Relaxed structures: amorphous As50Sb9Sn9Te32

A learned potential made each cell by melting and quenching, and DFT then relaxed it at 0 K.

A cell of the glass, with its volume free (As49Sb9Sn9Te31), relaxed in r2SCAN+rVV10:
98
Lattice="14.2994 0 0 0 14.2994 0 0 0 14.2994" pbc="T T T"
Te 0.917 11.438 0.15
As 3.843 13.637 0.152
Sn 4.082 5.644 0.334
Te 9.791 2.255 0.386
As 6.449 7.088 0.446
As 7.989 5.142 0.687
As 12.961 8.637 0.675
Te 4.303 10.366 0.747
As 13.362 0.658 0.889
As 1.378 1.588 1.091
Te 0.69 5.442 1.41
As 6.025 13.833 1.395
As 0.87 9.179 1.629
Sb 12.125 2.908 1.773
Te 10.131 6.176 1.889
As 11.533 11.776 1.979
As 4.62 2.883 2.196
As 2.579 14.038 2.258
As 13.241 13.357 2.763
As 0.866 3.267 2.921
As 7.749 10.401 2.885
Sn 8.699 1.994 2.959
As 4.729 0.679 3.244
Te 3.529 6.294 3.235
Te 6.714 4.039 3.34
As 6.462 8.281 3.283
As 4.373 9.637 3.309
As 0.332 10.44 3.643
As 12.191 10.118 3.722
As 3.113 3.825 3.942
As 5.823 11.651 3.867
Te 8.447 13.826 4.178
As 9.951 5.36 4.395
As 10.633 2.942 4.555
Sb 11.673 14.249 4.741
As 12.17 6.473 4.778
As 9.008 9.483 4.901
Te 0.893 8.361 5.221
Te 13.582 4.523 5.72
As 6.85 8.557 5.727
Te 1.704 12.362 5.71
Te 14.276 1.031 5.757
Te 11.854 11.645 5.881
As 6.732 2.543 6.147
As 6.067 10.91 6.195
Sn 3.373 1.125 6.314
Sb 3.161 9.896 6.31
As 8.59 11.42 6.39
As 9.204 2.149 6.522
Sn 2.001 5.655 6.589
Te 11.248 7.798 6.93
As 8.367 6.018 7.01
As 6.243 4.704 7.291
Te 4.469 7.492 7.84
Sn 13.716 9.148 7.757
Te 5.995 0.742 8.035
Te 10.033 4.136 8.018
As 2.037 13.642 8.031
Te 3.301 3.414 8.128
Te 13.06 1.707 8.214
Sn 8.769 14.004 8.298
As 8.297 9.91 8.39
As 11.976 13.682 8.85
Te 0.475 6.607 8.906
As 2.174 10.343 8.86
As 10.654 9.941 9.096
As 3.779 12.229 9.105
As 7.917 7.027 9.246
Sn 0.013 12.133 9.544
Sb 7.246 4.352 9.753
Sb 10.519 7.399 10.028
Sb 2.823 7.907 10.03
Sb 2.105 1.711 10.146
As 7.84 11.669 10.092
Te 8.874 1.248 10.918
Te 13.371 9.625 11.01
As 4.393 0.691 11.196
Te 12.054 2.927 11.192
Te 4.921 5.157 11.241
As 10.039 11.194 11.23
Sb 11.481 0.13 11.45
Te 5.912 10.527 11.476
As 3.357 12.72 11.533
Te 1.701 4.031 11.748
Te 0.767 13.609 11.919
Sb 6.866 7.103 12.12
As 7.223 13.953 12.38
Te 9.696 8.909 12.525
Te 9.131 5.352 12.564
Sn 0.108 7.672 12.833
As 14.078 2.741 12.892
As 4.159 1.629 13.476
Te 3.086 8.252 13.526
Te 8.947 12.734 13.898
As 6.585 1.382 14.078
Sn 7.386 10.185 14.14
As 13.028 4.601 14.164
As 12.617 10.965 14.159

A cell of the glass, with its volume free (As51Sb9Sn9Te33), relaxed in r2SCAN+rVV10:
102
Lattice="14.4246 0 0 0 14.4246 0 0 0 14.4246" pbc="T T T"
Te 6.901 9.556 0.046
Sb 2.289 9.018 0.511
Te 13.901 9.696 0.657
As 10.707 14.208 0.697
Te 7.67 2.891 0.842
As 2.127 12.903 0.798
As 7.704 5.554 0.888
Te 10.725 10.104 1.197
As 5.153 11.062 1.306
Sb 5.833 13.688 1.518
Te 13.129 14.27 1.498
Te 0.828 5.801 1.639
Te 11.357 6.577 1.973
Te 5.389 6.078 2.083
As 3.504 3.281 2.213
As 13.813 3.728 2.435
As 8.186 12.786 2.537
Sb 9.644 2.34 2.787
As 1.978 1.465 3.069
Sb 13.993 8.121 3.223
As 5.389 2.053 3.318
Te 2.404 9.09 3.412
Sn 5.8 8.662 3.631
Sn 1.43 12.052 3.703
As 12.098 4.847 3.845
As 10.917 11.548 3.874
Sb 4.314 12.949 3.949
Te 8.762 8.086 4.049
As 8.439 0.227 4.105
Te 2.788 4.808 4.3
As 7.221 11.387 4.389
As 11.968 0.792 4.476
As 0.754 3.103 4.465
As 8.535 4.041 4.716
As 3.675 0.946 4.804
As 6.05 3.952 4.756
Te 13.077 10.55 5.103
As 9.282 10.335 5.346
As 10.387 13.565 5.315
Te 14.256 0.003 5.471
Te 13.629 6.191 5.551
Te 4.883 7.395 6.157
As 8.905 2.301 6.438
Te 6.428 12.94 6.356
As 11.379 2.262 6.471
Sn 7.715 6.436 6.582
Sn 11.783 8.313 6.565
Te 2.211 12.152 6.761
Sn 5.526 2.355 7.002
As 1.597 8.277 7.527
Te 2.984 3.516 7.782
Sn 13.851 12.652 7.772
As 5.72 9.38 7.914
As 8.166 8.823 7.965
Te 10.522 5.511 8.073
As 8.408 12.389 8.163
As 11.391 0.497 8.258
Te 14.094 3.014 8.469
As 13.741 8.703 8.492
As 2.747 10.236 8.481
As 9.037 3.389 8.683
Te 6.657 4.447 8.789
As 9.032 0.208 9.125
Te 0.863 0.388 9.396
Te 13.955 6.217 9.461
As 2.064 6.909 9.571
Te 10.844 10.45 9.595
As 11.99 2.323 9.838
As 5.403 7.706 9.791
Te 6.423 11.776 9.832
As 4.921 1.013 10.093
As 1.051 10.644 10.229
As 3.036 2.625 10.305
As 7.809 8.296 10.312
As 12.032 12.664 10.502
Sb 10.021 6.754 10.618
As 4.228 4.636 11.116
As 1.856 12.825 11.079
As 9.757 13.512 11.239
As 13.3 0.829 11.327
As 6.835 2.09 11.3
As 1.958 8.647 11.439
As 4.391 9.14 11.543
Sn 12.697 9.111 11.559
Sn 8.447 10.698 11.797
Sb 4.509 13.469 11.944
Te 9.297 4.601 12.279
Te 0.2 2.77 12.644
As 12.682 11.7 12.69
Te 10.681 1.117 12.781
As 5.476 3.451 12.874
Te 2.454 5.46 12.88
Te 7.267 0.082 13.027
As 6.83 5.568 12.971
Sb 0.243 13.511 13.346
Te 10.413 8.354 13.366
Te 12.227 3.9 13.512
Sn 4.682 7.389 13.712
As 10.51 12.046 13.848
As 3.432 11.246 13.983
Te 3.27 0.631 14.088
Sb 13.196 6.576 14.148

A cell of the glass, with its volume free (As49Sb9Sn9Te31), relaxed in r2SCAN+rVV10:
98
Lattice="14.2028 0 0 0 14.2028 0 0 0 14.2028" pbc="T T T"
Te 2.773 2.103 0.128
As 3.352 9.184 0.257
Te 9.475 6.316 0.369
As 1.908 11.244 0.42
As 14.022 13.821 0.628
As 10.46 13.657 0.85
As 12.208 1.315 0.923
Te 4.581 6.109 0.914
As 8.589 1.087 1.031
As 5.645 9.739 0.964
As 12.1 8.923 1.064
As 12.123 6.465 1.196
Te 6.368 13.877 1.305
Te 8.884 10.642 1.54
Sb 5.064 3.387 1.669
As 1.7 0.581 1.961
As 3.145 12.737 2.032
As 1.369 4.571 2.282
As 0.604 10.334 2.343
As 13.138 12.178 2.305
Te 1.686 7.105 2.822
Sb 7.395 7.454 2.772
As 10.763 9.685 3.068
As 5.032 10.38 3.245
As 12.188 1.171 3.412
Te 7.43 4.683 3.443
As 10.379 13.566 3.366
As 8.694 1.259 3.519
As 12.154 5.868 3.539
As 10.479 2.965 3.571
As 3.182 3.632 3.691
Sn 7.333 11.895 3.673
As 13.772 3.982 3.865
As 2.034 11.575 4.021
As 9.631 7.804 4.264
As 0.054 13.108 4.314
As 13.821 7.495 4.45
Te 4.434 0.54 4.597
As 5.93 8.579 4.778
As 4.022 5.546 4.947
Sn 1.669 1.497 5.007
Te 8.257 9.551 5.706
As 14.007 5.466 5.895
Sb 5.826 3.847 6.005
Te 2.409 8.754 6.026
As 10.734 3.139 6.07
Te 12.464 12.488 6.194
As 4.82 12.659 6.159
Te 12.027 9.656 6.295
As 8.378 13.747 6.254
Te 12.706 1.493 6.684
Sb 2.29 5.889 7.038
As 8.713 2.013 7.082
Te 7.018 6.201 7.127
Sn 11.355 5.867 7.339
Te 2.482 12.983 7.422
As 6.292 14.086 7.558
Te 1.724 2.852 7.769
Te 9.552 12.381 8.18
Sb 2.435 10.242 8.387
Te 4.416 2.822 8.474
Sn 13.725 9.72 8.5
Te 5.989 10.432 8.56
Te 4.841 7.06 8.694
Te 13.806 6.911 8.908
Sn 10.66 1.015 8.952
As 7.738 3.635 9.177
As 11.328 3.721 9.328
As 7.082 12.589 9.462
As 0.285 13.627 9.498
Te 9.497 7.136 9.903
Te 11.652 10.536 10.339
As 7.056 1.616 10.524
As 13.429 3.915 10.622
Sn 2.15 7.456 10.572
As 1.661 1.124 10.722
As 9.459 4.61 10.685
Sn 5.284 4.825 10.743
As 12.525 0.068 10.931
Sb 6.611 8.878 11
As 1.098 11.86 11.075
Te 4.713 13.608 11.367
Te 9.297 0.732 11.636
Te 2.5 4.838 11.642
Sb 11.951 7.512 11.571
Te 3.97 9.702 11.929
As 13.867 1.857 12.008
Te 8.125 11.046 12.148
Sb 12.995 11.97 12.445
As 2.304 13.58 12.445
As 12.237 4.916 12.535
Te 6.297 2.71 12.806
Te 0.445 8.518 12.759
Te 6.542 6.517 13.18
Sn 9.207 3.223 13.324
Sn 5.795 11.951 13.445
As 10.317 8.6 13.529
Sb 0.167 5.848 13.834

A cell of the glass, with its volume free (As51Sb9Sn9Te33), relaxed in r2SCAN+rVV10:
102
Lattice="14.5566 0 0 0 14.5566 0 0 0 14.5566" pbc="T T T"
As 8.341 4.277 0.244
As 9.895 6.197 0.333
Te 9.373 10.726 0.619
Sb 12.02 4.764 1.048
As 13.788 6.873 0.991
Te 2.642 8.865 1.102
Sn 11.316 13.978 1.404
Te 5.67 12.029 1.597
Sn 5.513 9.004 1.699
As 2.65 2.216 2.039
As 4.247 4.11 2.18
As 0.353 3.157 2.345
Te 11.289 9.118 2.419
As 8.196 12.198 2.497
Te 14.057 14.319 2.635
Te 0.741 5.715 2.804
Sb 14.293 11.45 2.849
As 5.91 2.412 2.859
Sn 8.258 3.887 3.015
Te 9.778 1.191 3.187
Te 7.424 6.626 3.219
Te 11.058 5.212 3.653
Sb 2.165 8.794 3.87
As 2.247 11.456 3.927
As 7.815 10.421 4.166
Sb 12.106 2.51 4.305
Te 2.883 1.047 4.435
As 3.673 4.706 4.527
Te 13.326 8.594 4.504
Te 4.898 9.009 4.633
As 10.064 9.737 4.666
As 11.073 11.941 4.706
As 4.854 2.619 5.212
As 13.321 11.15 5.308
Sb 5.681 6.314 5.42
Te 6.532 14.162 5.481
Te 13.313 14.484 5.527
As 7.721 3.6 5.677
As 9.761 7.141 6.023
Te 13.954 4.172 6.401
Sb 8.637 1.144 6.467
Te 2.159 11.804 6.534
As 9.69 4.641 6.647
Sn 7.721 11.807 6.614
Sn 0.898 1.535 6.939
As 11.672 2.982 6.893
As 11.914 6.945 7.242
Te 10.365 12.739 7.215
Sn 0.86 9.35 7.434
Te 3.157 7.415 7.453
Te 8.174 8.23 7.853
Te 3.045 3.764 7.977
Te 3.471 14.4 8.323
Te 12.194 9.311 8.351
Te 12.871 0.553 8.506
Te 4.843 10.328 8.764
As 8.937 4.81 8.959
As 7.912 1.072 9.102
Sb 1.095 5.571 9.16
As 6.237 2.856 9.343
As 6.716 12.153 9.314
Te 14.014 12.657 9.363
As 11.032 6.069 9.454
As 4.663 6.522 9.479
As 9.79 2.583 9.707
As 3.914 1.973 9.778
As 9.754 8.158 10.011
As 6.004 8.514 10.194
As 10.038 12.761 10.153
Te 1.033 9.84 10.371
Sb 13.571 7.855 10.48
Te 14.307 3.455 10.677
As 8.426 11.045 10.691
As 12.069 11.517 10.783
Sn 2.535 12.939 10.762
As 2.785 6.576 11.073
As 8.358 6.661 11.506
Te 5.438 13.52 11.49
As 6.594 2.866 11.831
As 9.067 3.212 12.025
As 3.31 4.397 12.096
As 5.702 5.155 12.146
As 2.256 0.739 12.242
As 13.049 0.234 12.478
As 10.566 6.095 12.512
As 9.751 0.887 12.657
Te 11.855 8.459 12.722
As 13.444 4.645 12.839
Te 5.317 8.992 12.784
As 12.369 12.471 13.11
Sn 7.099 11.708 13.3
As 0.451 6.507 13.355
Te 0.307 11.821 13.549
As 7.615 7.842 13.566
As 0.538 14.534 13.857
Te 3.979 14.269 13.972
As 11.677 1.484 14.114
Sb 0.57 3.035 14.222
As 2.328 5.1 14.254
Sn 5.898 1.904 14.53
As 6.383 5.797 14.466
Te 8.095 14.547 14.488

A cell of the glass, with its volume free (As49Sb9Sn9Te31), relaxed in r2SCAN+rVV10:
98
Lattice="14.2083 0 0 0 14.2083 0 0 0 14.2083" pbc="T T T"
Te 3.577 3.099 0.055
As 9.234 1.308 0.231
As 9.549 8.584 0.281
As 12.012 13.94 0.432
As 7.004 2.519 0.498
As 3.193 12.537 0.63
As 13.752 12.186 0.794
Te 4.807 6.394 0.888
As 6.759 10.189 1.023
Sn 7.679 5.055 1.597
Te 1.729 9.433 1.76
Sb 12.974 1.847 1.871
Sn 9.736 12.35 1.87
As 2.378 6.13 1.969
Te 6.623 12.612 2
As 1.281 0.937 2.113
Te 10.427 4.453 2.343
As 8.859 9.781 2.316
Te 12.233 10.404 2.376
Sn 5.412 8.599 2.999
As 0.271 13.039 3.007
Te 5.28 1.291 3.171
As 13.488 6.648 3.213
Sb 2.629 11.732 3.178
As 2.619 4.124 3.381
Te 9.976 0.543 3.93
Te 7.455 6.803 3.941
As 6.146 3.676 3.975
As 0.148 4.421 3.963
Sn 10.624 6.971 3.955
As 2.856 7.572 3.991
Sn 8.741 3.003 4.786
As 0.416 7.892 4.955
As 8.868 11.066 5.208
Te 3.778 0.266 5.332
Te 0.141 0.923 5.311
As 3.231 5.518 5.356
Te 6.3 10.466 5.532
As 12.213 3.364 5.935
As 0.828 5.67 6.032
As 12.234 13.905 6.224
Sb 6.481 13.963 6.161
Te 10.244 5.117 6.33
As 9.505 8.959 6.312
As 5.428 3.504 6.35
Te 0.396 11.222 6.561
As 10.811 1.597 6.948
Te 3.661 8.765 6.91
As 7.365 2.134 7.054
As 6.396 5.697 7.122
Te 1.419 2.489 7.336
Te 9.254 12.679 7.328
As 2.213 12.822 7.627
Te 12.622 7.305 7.939
Sb 7.379 9.059 8.038
As 13.454 3.723 8.134
Sb 11.279 9.777 8.16
Sb 4.039 6.275 8.276
Sb 1.26 9.314 8.504
As 12.939 13.892 8.747
Te 5.476 13.453 8.784
As 11.99 1.894 9.189
Te 7.765 5.111 9.29
As 2.981 11.181 9.381
As 1.082 14.182 9.405
Sb 7.653 11.692 9.45
Sn 6.565 2.393 9.809
Te 3.57 3.375 9.952
Te 9.579 8.782 10.237
Te 9.179 0.729 10.531
Te 5.511 7.39 10.47
As 0.784 5.88 10.563
As 11.687 5.002 10.815
As 12.848 7.178 10.771
Sn 11.361 12.422 10.756
Te 13.676 10.558 10.983
As 3.186 8.501 11.149
As 1.455 12.255 11.082
As 13.803 3.801 11.303
Te 5.405 11.598 11.954
Te 12.785 0.296 12.209
Te 2.636 1.428 12.242
Sb 4.33 5.054 12.243
As 9.807 2.678 12.465
As 7.455 3.594 12.517
As 2.123 6.668 12.487
As 8.254 13.85 12.82
As 8.201 10.035 12.937
Te 8.187 6.153 13.127
As 4.29 9.522 13.134
As 9.712 11.925 13.264
Sn 11.139 5.004 13.566
As 2.164 10.662 13.612
Sn 5.411 13.905 13.762
Te 13.013 7.255 13.956
Te 13.869 3.824 14.115
As 11.771 9.56 14.113
As 1.386 14.032 14.164

A cell of the glass, with its volume free (As51Sb9Sn9Te33), relaxed in r2SCAN+rVV10:
102
Lattice="14.5623 0 0 0 14.5623 0 0 0 14.5623" pbc="T T T"
As 0.147 0.928 0.129
Te 8.938 2.948 0.537
Te 13.395 4.372 0.784
Te 13.495 13.227 0.797
As 1.836 7.414 1.025
Sb 11.269 10.805 1.001
As 6.405 2.176 1.147
As 9.609 8.685 1.351
As 13.252 1.946 1.845
As 2.375 2.459 1.961
As 1.69 10.823 1.982
As 3.143 0.068 2.108
As 4.744 8.208 2.059
Te 9.548 13.791 2.067
As 0.394 8.764 2.535
As 5.809 4.112 2.611
As 7.817 9.757 2.694
As 9.878 1.76 2.759
Sb 12.02 6.972 2.836
As 4 10.425 2.826
As 3.119 6.616 2.966
Te 9.447 5.488 3.079
As 6.79 7.58 3.261
As 0.537 2.002 3.577
As 1.22 14.146 3.679
As 3.97 3.016 3.876
Te 13.987 5.264 3.891
As 4.565 0.62 4.127
As 7.871 1.566 4.247
Te 13.008 11.04 4.279
As 7.389 3.942 4.477
As 1.722 7.97 4.519
Sn 12.681 13.997 4.532
As 8.632 10.062 5.035
As 3.447 9.626 5.051
Te 11.621 2.834 5.224
Te 11.173 8.226 5.198
Te 9.957 13.378 5.347
Te 6.419 11.517 5.543
As 2.58 0.403 5.641
As 9.272 6.371 5.582
As 1.846 11.436 5.589
As 7.33 8.032 5.67
Sb 9.438 1.39 6.442
Sn 5.453 3.557 6.446
Sn 1.637 4.042 6.486
Te 13.923 6.122 6.596
Te 4.345 6.163 6.711
As 3.468 12.904 6.788
As 13.001 11.018 6.934
As 0.665 9.942 7.179
Te 13.638 13.561 7.267
Sb 12.29 3.991 7.726
Te 14.463 2.229 7.92
As 6.077 11.076 8.118
Te 3.735 2.189 8.314
Te 6.949 14.546 8.381
Te 7.478 4.143 8.466
As 8.021 9.502 8.498
Te 4.251 9.255 8.726
As 5.93 6.351 8.85
Te 9.87 11.313 8.94
As 2.202 13.315 8.858
Te 10.113 6.761 8.96
Sb 2.241 4.823 9.528
Te 12.771 7.708 9.486
Sb 1.623 10.809 9.534
Sn 6.03 2.046 10.249
Te 10.68 2.362 10.4
Sn 8.406 13.409 10.479
As 4.055 13.656 10.54
As 4.655 5.136 10.646
Te 1.177 7.443 10.709
As 7.11 8.834 10.739
Te 13.716 12.266 10.669
As 0.637 1.069 10.859
As 13.738 4.495 11.12
Sn 11.731 9.983 11.101
As 10.774 14.521 11.326
As 6.806 11.188 11.475
As 4.321 11.329 11.506
As 1.295 3.345 11.605
Sb 10.138 6.123 11.716
As 9.241 8.614 12.045
Te 7.778 4.614 12.18
Te 4.141 6.988 12.457
Te 2.386 14.423 12.505
As 13.355 0.984 12.603
As 12.217 3.178 12.578
As 14.316 6.364 12.625
Te 6.889 14.461 12.847
Te 10.054 11.789 13.176
Sn 0.156 11.659 13.314
Sn 9.553 0.138 13.833
Te 4.808 3.255 13.964
Te 13.08 9.246 13.999
As 7.915 8.585 14.126
Sb 7.338 11.274 14.103
Te 4.136 11.974 14.084
Sn 1.569 5.05 14.242
Sb 6.12 5.848 14.161
As 2.259 10.13 14.223
